Relaxed crystal structures

Li3SbS4 (I-42m), relaxed in r2SCAN+rVV10:
{"group": "I-42m", "cell": {"a": 5.624, "c": 10.837}, "sites": [["Sb", "2a", 0, 0, 0], ["Li", "2b", 0, 0, 0.5], ["Li", "4d", 0, 0.5, 0.25], ["S", "8i", 0.2401, 0.2401, 0.126]]}

KBa2SbS5 (I4/mcm), relaxed in r2SCAN+rVV10:
{"group": "I4/mcm", "cell": {"a": 8.504, "c": 14.457}, "sites": [["K", "4a", 0, 0, 0.25], ["Ba", "8h", 0.6655, 0.1655, 0], ["Sb", "4b", 0, 0.5, 0.25], ["S", "4c", 0, 0, 0], ["S", "16l", 0.1472, 0.6472, 0.1465]]}

K2TiSb2S6 (P-3), relaxed in r2SCAN+rVV10:
{"group": "P-3", "cell": {"a": 6.723, "c": 7.191}, "sites": [["Ti", "1a", 0, 0, 0], ["Sb", "2d", "1/3", "2/3", 0.0233], ["K", "2d", "1/3", "2/3", 0.5469], ["S", "6g", 0.256, 0.3199, 0.2046]]}

K2VSbS5 (Pnma), relaxed in r2SCAN+rVV10:
{"group": "Pnma", "cell": {"a": 12.299, "b": 9.014, "c": 8.827}, "sites": [["K", "8d", 0.1837, 0.5124, 0.127], ["V", "4c", 0.0918, 0.25, 0.8347], ["Sb", "4c", 1.0387, 0.25, 0.4779], ["S", "4c", 0.2587, 0.25, 0.8903], ["S", "4c", -0.0021, 0.25, 0.0312], ["S", "4c", 0.2142, 0.25, 0.3807], ["S", "8d", 0.0511, 0.0584, 0.6899]]}

K2VSbS5 (P21/m), relaxed in r2SCAN+rVV10:
{"group": "P2_1/m", "cell": {"a": 6.631, "b": 9.075, "c": 8.805, "beta": 110.58}, "sites": [["K", "4f", 0.3664, 0.514, 0.7217], ["V", "2e", 0.1814, 0.25, 0.3786], ["Sb", "2e", 0.0798, 0.25, 0.9948], ["S", "2e", 0.5079, 0.25, 0.5235], ["S", "2e", 0.9994, 0.25, 0.5291], ["S", "2e", 0.4296, 0.25, 0.989], ["S", "4f", 0.1024, 0.0591, 0.2115]]}

K2VSbSe2S3 (P21/m), relaxed in r2SCAN+rVV10:
{"group": "P2_1/m", "cell": {"a": 6.776, "b": 9.074, "c": 8.934, "beta": 108.37}, "sites": [["K", "4f", 0.3601, 0.5149, 0.7213], ["V", "2e", 0.1922, 0.25, 0.3895], ["Sb", "2e", 0.111, 0.25, 1.006], ["S", "2e", 0.5063, 0.25, 0.5236], ["S", "2e", 0.0077, 0.25, 0.537], ["S", "2e", 0.4498, 0.25, 0.9916], ["Se", "4f", 0.1189, 0.0451, 0.2216]]}

K2VSbSeS4 (Pnma), relaxed in r2SCAN+rVV10:
{"group": "Pnma", "cell": {"a": 12.322, "b": 9.083, "c": 8.968}, "sites": [["K", "8d", 0.1803, 0.5131, 0.1236], ["V", "4c", 0.0932, 0.25, 0.8306], ["Sb", "4c", 0.0359, 0.25, 0.4816], ["S", "4c", 0.2595, 0.25, 0.8853], ["S", "4c", 1.0005, 0.25, 0.0252], ["Se", "4c", 0.2197, 0.25, 0.3737], ["S", "8d", 0.0519, 0.0595, 0.6882]]}

K2VSbSe2S3 (Pnma), relaxed in r2SCAN+rVV10:
{"group": "Pnma", "cell": {"a": 12.639, "b": 8.982, "c": 9.039}, "sites": [["K", "8d", 0.1804, 0.5137, 0.1317], ["V", "4c", 0.0991, 0.25, 0.845], ["Sb", "4c", 0.0496, 0.25, 0.4853], ["S", "4c", 0.261, 0.25, 0.9], ["S", "4c", 0.0042, 0.25, 0.0334], ["S", "4c", 0.2194, 0.25, 0.3864], ["Se", "8d", 0.0587, 0.0437, 0.6983]]}

Cs2VSbSeS4 (Pnma), relaxed in r2SCAN+rVV10:
{"group": "Pnma", "cell": {"a": 12.632, "b": 9.833, "c": 9.815}, "sites": [["Cs", "8d", 0.1909, 0.4965, 0.109], ["V", "4c", 0.0784, 0.25, 0.8063], ["Sb", "4c", 0.0192, 0.25, 0.4902], ["S", "4c", 0.2419, 0.25, 0.8454], ["S", "4c", -0.0052, 0.25, -0.0101], ["Se", "4c", 0.1945, 0.25, 0.3843], ["S", "8d", 0.0331, 0.0741, 0.6777]]}

K2VSbSe2S3 (P21/m), relaxed in optB86b-vdW:
{"group": "P2_1/m", "cell": {"a": 6.779, "b": 8.999, "c": 8.939, "beta": 108.09}, "sites": [["K", "4f", 0.3591, 0.5156, 0.7215], ["V", "2e", 0.1924, 0.25, 0.3898], ["Sb", "2e", 0.1131, 0.25, 0.0058], ["S", "2e", 0.5073, 0.25, 0.5242], ["S", "2e", 0.0064, 0.25, 0.5379], ["S", "2e", 0.4546, 0.25, 0.9906], ["Se", "4f", 0.1211, 0.0408, 0.2237]]}

K2VSbSe2S3 (Ama2), relaxed in r2SCAN+rVV10:
{"group": "Ama2", "cell": {"a": 9.197, "b": 16.784, "c": 6.742}, "sites": [["K", "8c", 0.5131, 0.8606, 0.515], ["V", "4b", 0.25, 0.1947, 0.0181], ["Sb", "4b", 0.25, 0.0005, 0.1081], ["S", "4b", 0.25, 0.2664, 0.2715], ["S", "4b", 0.25, 0.2651, 0.7645], ["S", "4b", 0.25, 0.9979, 0.4548], ["Se", "8c", 0.0489, 0.1092, 0.014]]}

K2VSbSe2S3 (P21/m), relaxed in r2SCAN+rVV10:
{"group": "P2_1/m", "cell": {"a": 19.14, "b": 9.026, "c": 9.005, "beta": 96.34}, "sites": [["K", "4f", 0.1199, 0.5139, 0.3977], ["K", "4f", 0.4534, 0.5135, 0.2426], ["K", "4f", 0.2117, 0.4859, 0.9179], ["V", "2e", 0.0655, 0.25, 0.6699], ["V", "2e", 0.3954, 0.25, 0.9376], ["V", "2e", 0.2654, 0.75, 0.2178], ["Sb", "2e", 0.0324, 0.25, 0.0236], ["Sb", "2e", 0.3688, 0.25, 0.5688], ["Sb", "2e", 0.3, 0.75, 0.5856], ["S", "2e", 0.1732, 0.25, 0.6405], ["S", "2e", 0.0026, 0.25, 0.4659], ["S", "2e", 0.1452, 0.25, 0.1488], ["S", "2e", 0.5016, 0.25, 0.0218], ["S", "2e", 0.3318, 0.25, 0.1111], ["S", "2e", 0.4834, 0.25, 0.5014], ["S", "2e", 0.1577, 0.75, 0.1391], ["S", "2e", 0.327, 0.75, 0.0416], ["S", "2e", 0.1872, 0.75, 0.6584], ["Se", "4f", 0.0385, 0.0449, 0.8109], ["Se", "4f", 0.3713, 0.0444, 0.7818], ["Se", "4f", 0.2933, 0.9555, 0.3707]]}

K2VSbSe2S3 (P21), relaxed in r2SCAN+rVV10:
{"group": "P2_1", "cell": {"a": 6.7, "b": 9.181, "c": 8.935, "beta": 109.23}, "sites": [["K", "2a", 0.355, 0.515, 0.7098], ["K", "2a", 0.359, 0.9833, 0.7122], ["V", "2a", 0.1866, 0.2489, 0.3821], ["Sb", "2a", 0.0957, 0.2448, 0.0027], ["S", "2a", 0.5057, 0.251, 0.5217], ["S", "2a", 0.0032, 0.2501, 0.5305], ["Se", "2a", 0.4576, 0.249, 0.9873], ["Se", "2a", 0.1151, 0.0416, 0.22], ["S", "2a", 0.1087, 0.4334, 0.2131]]}

K2VSbSe2S3 (Pm), relaxed in r2SCAN+rVV10:
{"group": "Pm", "cell": {"a": 6.698, "b": 9.18, "c": 8.937, "beta": 109.27}, "sites": [["K", "2c", 0, 0.2333, 0], ["K", "2c", 0.2858, 0.265, 0.578], ["V", "1a", 0.4564, 0, 0.9074], ["V", "1b", 0.8298, 0.5, 0.6727], ["Sb", "1a", 0.5477, 0, 0.2807], ["Sb", "1b", 0.738, 0.5, 0.2863], ["Se", "1a", 0.1875, 0, 0.2999], ["Se", "1b", 0.1016, 0.5, 0.2745], ["Se", "2c", 0.7531, 0.2976, 0.5036], ["S", "1a", 0.1368, 0, 0.7671], ["S", "1a", 0.64, 0, 0.7588], ["S", "1b", 0.1489, 0.5, 0.8118], ["S", "1b", 0.6467, 0.5, 0.8209], ["S", "2c", 0.53, 0.1893, 0.0699]]}
